Relaxed point defects in Nb2Mo2AlC3 (P63/mmc)

Each is one defect in a periodic cell, named by the atoms that it adds and removes. Nearby atoms may have rearranged, and its site needn't be the most stable one. Unless it was free, the lattice is the bulk crystal's, which may come from another functional.

One interstitial O atom (Al14C42Mo28Nb28O), relaxed in LDA with the lattice free:
113
Lattice="6.1697 5.3431 0 1.5424 -8.0146 0 0 0 -23.4356" pbc="T T T"
C 1.543 -8.007 -23.425
C 3.087 -5.335 -23.433
C 1.544 -2.665 -23.433
C 4.627 -2.664 -23.433
C 3.085 0.007 -23.43
C 6.171 0.007 -23.43
C 4.628 2.68 -23.43
Nb 1.543 -6.225 -22.098
Nb 3.086 -3.555 -22.1
Nb 6.17 -3.556 -22.098
Nb 1.545 -0.884 -22.098
Nb 4.629 -0.882 -22.1
Nb 3.087 1.787 -22.1
Nb 6.169 1.788 -22.1
C 1.544 -4.444 -20.805
C 4.627 -4.446 -20.805
C 3.087 -1.775 -20.805
C 6.17 -1.773 -20.805
C 1.544 0.898 -20.805
C 4.628 0.898 -20.803
C 6.17 3.568 -20.805
Mo 1.543 -8.007 -19.764
Mo 3.086 -5.337 -19.765
Mo 1.543 -2.664 -19.765
Mo 4.629 -2.664 -19.765
Mo 3.086 0.006 -19.763
Mo 6.172 0.008 -19.763
Mo 4.627 2.679 -19.763
Al 1.543 -6.229 -17.582
Al 3.086 -3.555 -17.582
Al 6.173 -3.554 -17.582
Al 1.542 -0.881 -17.582
Al 4.628 -0.885 -17.582
Al 3.085 1.79 -17.582
Al 6.173 1.789 -17.582
Mo 1.543 -8.007 -15.401
Mo 3.086 -5.337 -15.4
Mo 1.543 -2.664 -15.4
Mo 4.629 -2.664 -15.4
Mo 3.086 0.006 -15.402
Mo 6.172 0.008 -15.402
Mo 4.627 2.679 -15.402
C 1.544 -4.444 -14.359
C 4.627 -4.446 -14.359
C 3.087 -1.775 -14.359
C 6.17 -1.773 -14.36
C 1.544 0.898 -14.36
C 4.628 0.898 -14.362
C 6.17 3.568 -14.36
Nb 1.543 -6.225 -13.067
Nb 3.086 -3.555 -13.065
Nb 6.17 -3.556 -13.067
Nb 1.545 -0.884 -13.067
Nb 4.629 -0.882 -13.065
Nb 3.087 1.787 -13.065
Nb 6.169 1.788 -13.065
C 1.543 -8.007 -11.74
C 3.087 -5.335 -11.732
C 1.544 -2.665 -11.732
C 4.627 -2.664 -11.732
C 3.085 0.007 -11.735
C 6.171 0.007 -11.735
C 4.628 2.68 -11.735
Nb 1.541 -4.45 -10.397
Nb 4.634 -4.445 -10.397
Nb 3.083 -1.769 -10.397
Nb 6.173 -1.773 -10.403
Nb 1.543 0.896 -10.403
Nb 4.628 0.898 -10.4
Nb 6.169 3.571 -10.403
C 1.544 -6.236 -9.103
C 3.086 -3.555 -9.105
C 6.179 -3.549 -9.103
C 1.534 -0.879 -9.103
C 4.633 -0.882 -9.105
C 3.085 1.783 -9.105
C 6.167 1.792 -9.105
Mo 1.543 -8.007 -8.073
Mo 3.087 -5.339 -8.071
Mo 1.541 -2.664 -8.071
Mo 4.63 -2.662 -8.071
Mo 3.088 0.005 -8.063
Mo 6.172 0.011 -8.063
Mo 4.625 2.678 -8.063
O 1.543 -8.007 -5.865
Al 1.574 -4.499 -5.865
Al 4.659 -4.392 -5.865
Al 3.024 -1.774 -5.865
Al 6.022 -1.702 -5.865
Al 4.628 0.898 -5.865
Al 1.68 0.991 -5.865
Al 6.183 3.404 -5.865
Mo 1.544 -8.007 -3.656
Mo 3.087 -5.339 -3.658
Mo 1.541 -2.664 -3.658
Mo 4.63 -2.662 -3.658
Mo 3.088 0.004 -3.666
Mo 6.172 0.011 -3.666
Mo 4.625 2.678 -3.666
C 1.544 -6.236 -2.626
C 3.086 -3.555 -2.624
C 6.179 -3.549 -2.626
C 1.534 -0.879 -2.626
C 4.633 -0.882 -2.624
C 3.085 1.783 -2.624
C 6.167 1.792 -2.624
Nb 1.541 -4.45 -1.333
Nb 4.634 -4.445 -1.333
Nb 3.083 -1.769 -1.333
Nb 6.173 -1.773 -1.326
Nb 1.543 0.896 -1.326
Nb 4.628 0.898 -1.329
Nb 6.169 3.571 -1.326
